Relaxed surfaces of Sc4Ni3Si (Pmm2)

Miller indices refer to the conventional cell with roughly a = 3.5 Å, b = 4.0 Å, c = 9.8 Å. A slab's termination, or an adsorbate's site, needn't be the most stable one. Unless it was free, the lattice is the bulk crystal's, which may come from another functional.

A (001) slab (3 Ni, 4 Sc and 1 Si atoms), relaxed in RPBE with the first 4 atoms held:
8
Lattice="3.4934 0 0 0 4.0657 0 0 0 22.6861" pbc="T T F"
Sc 0 0 6.361
Si 1.747 2.033 6.921
Ni 1.747 0 8.34
Sc 0 2.033 9.157
Sc 1.747 0 11.254
Ni 0 2.033 11.892
Ni 0 0 13.355
Sc 1.747 2.033 13.883

A (001) slab with CO added as an adsorbate (1 C, 6 Ni, 1 O, 8 Sc and 2 Si atoms), relaxed in RPBE with the first 8 atoms held:
18
Lattice="3.4934 4.0657 0 -3.4934 4.0657 0 0 0 22.6861" pbc="T T F"
Sc 0 0 6.361
Sc 0 4.066 6.361
Si -1.747 2.033 6.921
Si 1.747 2.033 6.921
Ni -1.747 4.066 8.34
Ni 1.747 4.066 8.34
Sc 0 2.033 9.157
Sc 0 6.098 9.157
Sc 1.747 4.006 11.189
Sc -1.747 4.136 11.296
Ni -0.116 2.053 11.939
Ni 0.116 6.119 11.939
Ni 0.309 4.119 13.434
Ni 3.185 4.119 13.434
Sc -1.747 6.001 13.91
Sc -1.747 2.392 14.106
C 1.747 4.11 14.761
O 1.747 5.042 15.661

A (001) slab with CO added as an adsorbate (1 C, 6 Ni, 1 O, 8 Sc and 2 Si atoms), relaxed in RPBE with the first 8 atoms held:
18
Lattice="3.4934 4.0657 0 -3.4934 4.0657 0 0 0 22.6861" pbc="T T F"
Sc 0 0 6.361
Sc 0 4.066 6.361
Si -1.747 2.033 6.921
Si 1.747 2.033 6.921
Ni -1.747 4.066 8.34
Ni 1.747 4.066 8.34
Sc 0 2.033 9.157
Sc 0 6.098 9.157
Sc -1.77 4.064 11.247
Sc 1.77 4.064 11.247
Ni 0 1.97 11.925
Ni 0 6.157 11.926
Ni 0 4.063 13.262
Ni 0 8.129 13.643
Sc -1.747 6.096 13.885
Sc 1.747 6.096 13.885
C 0 0.004 15.398
O 0 0.009 16.586

A (001) slab with CO added as an adsorbate (1 C, 6 Ni, 1 O, 8 Sc and 2 Si atoms), relaxed in RPBE with the first 8 atoms held:
18
Lattice="3.4934 4.0657 0 -3.4934 4.0657 0 0 0 22.6861" pbc="T T F"
Sc 0 0 6.361
Sc 0 4.066 6.361
Si -1.747 2.033 6.921
Si 1.747 2.033 6.921
Ni -1.747 4.066 8.34
Ni 1.747 4.066 8.34
Sc 0 2.033 9.157
Sc 0 6.098 9.157
Sc 1.762 4.055 11.241
Sc -1.772 4.08 11.26
Ni -0.069 1.992 11.922
Ni 0.03 6.162 11.926
Ni 0.12 4.072 13.261
Ni 3.311 4.099 13.572
Sc -1.778 6.017 13.864
Sc -1.759 2.113 14.006
C -3.139 3.769 15.197
O -2.584 3.171 16.104

A (001) slab (6 Ni, 8 Sc and 2 Si atoms), relaxed in RPBE with the first 8 atoms held:
16
Lattice="3.4934 4.0657 0 -3.4934 4.0657 0 0 0 22.6861" pbc="T T F"
Sc 0 0 6.361
Sc 0 4.066 6.361
Si -1.747 2.033 6.921
Si 1.747 2.033 6.921
Ni -1.747 4.066 8.34
Ni 1.747 4.066 8.34
Sc 0 2.033 9.157
Sc 0 6.098 9.157
Sc -1.747 4.071 11.249
Sc 1.747 4.067 11.249
Ni -0.004 2.037 11.891
Ni 0.004 6.102 11.891
Ni -0.003 0.004 13.352
Ni 0.003 4.07 13.352
Sc -1.747 2.039 13.882
Sc 1.747 2.034 13.88

A (001) slab (6 Ni, 8 Sc and 2 Si atoms), relaxed in r2SCAN with the first 8 atoms held:
16
Lattice="3.4286 0 0 0 4.0279 0 0 0 32.3252" pbc="T T F"
Sc 1.714 0 12.438
Ni 0 2.014 13.058
Ni 0 0 14.511
Sc 1.714 2.014 15.093
Sc 0 0 17.233
Si 1.714 2.014 18
Ni 1.714 0 19.337
Sc 0 2.014 20.17
Sc 0 0 7.61
Si 1.714 2.014 8.183
Ni 1.714 0 9.556
Sc 0 2.014 10.388
Sc 1.714 0 22.22
Ni 0 2.014 22.853
Ni 0 0 24.262
Sc 1.714 2.014 24.807

A (001) slab (6 Ni, 8 Sc and 2 Si atoms), relaxed in r2SCAN with the first 8 atoms held:
16
Lattice="3.4286 0 0 0 4.0279 0 0 0 32.4154" pbc="T T F"
Sc 0 0 12.245
Si 1.714 2.014 13.013
Ni 1.714 0 14.349
Sc 0 2.014 15.183
Sc 1.714 0 17.233
Ni 0 2.014 17.853
Ni 0 0 19.306
Sc 1.714 2.014 19.888
Sc 1.714 0 7.55
Ni 0 2.014 8.098
Ni 0 0 9.514
Sc 1.714 2.014 10.108
Sc 0 0 22.052
Si 1.714 2.014 22.799
Ni 1.714 0 24.113
Sc 0 2.014 24.918
